Relaxed crystal structures

RbCuTe2 (P21/c), relaxed in r2SCAN+rVV10:
{"group": "P2_1/c", "cell": {"a": 8.423, "b": 6.037, "c": 10.696, "beta": 109.04}, "sites": [["Rb", "4e", 0.452, 0.2399, 0.5914], ["Cu", "4e", 0.0246, 0.0806, 0.1191], ["Te", "4e", 0.2137, 0.7624, 0.0886], ["Te", "4e", 0.167, 0.4224, 0.2599]]}

LiPbInO4 (Imma), relaxed in r2SCAN+rVV10:
{"group": "Imma", "cell": {"a": 6.369, "b": 6.501, "c": 9.052}, "sites": [["Li", "4e", 0, 0.25, 0.6315], ["Pb", "4a", 0, 0, 0], ["In", "4c", 0.25, 0.25, 0.25], ["O", "8h", 0, 0.0214, 0.2384], ["O", "8i", 0.2343, 0.25, 0.0075]]}

LiPbInO4 (P4322), relaxed in r2SCAN+rVV10:
{"group": "P4_322", "cell": {"a": 6.42, "c": 9.087}, "sites": [["Li", "4c", 0.2497, 0.2497, 0.625], ["Pb", "4a", 0, 0.259, 0], ["In", "4b", 0.5, 0.2583, 0], ["O", "8d", 0.9773, 0.2501, 0.7585], ["O", "8d", 0.5149, 0.2503, 0.7601]]}

CaZrN2 (R-3m), relaxed in LDA:
{"group": "R-3m", "cell": {"a": 3.261, "c": 16.514}, "sites": [["Ca", "3a", 0, 0, 0], ["Zr", "3b", 0, 0, 0.5], ["N", "6c", 0, 0, 0.2388]]}
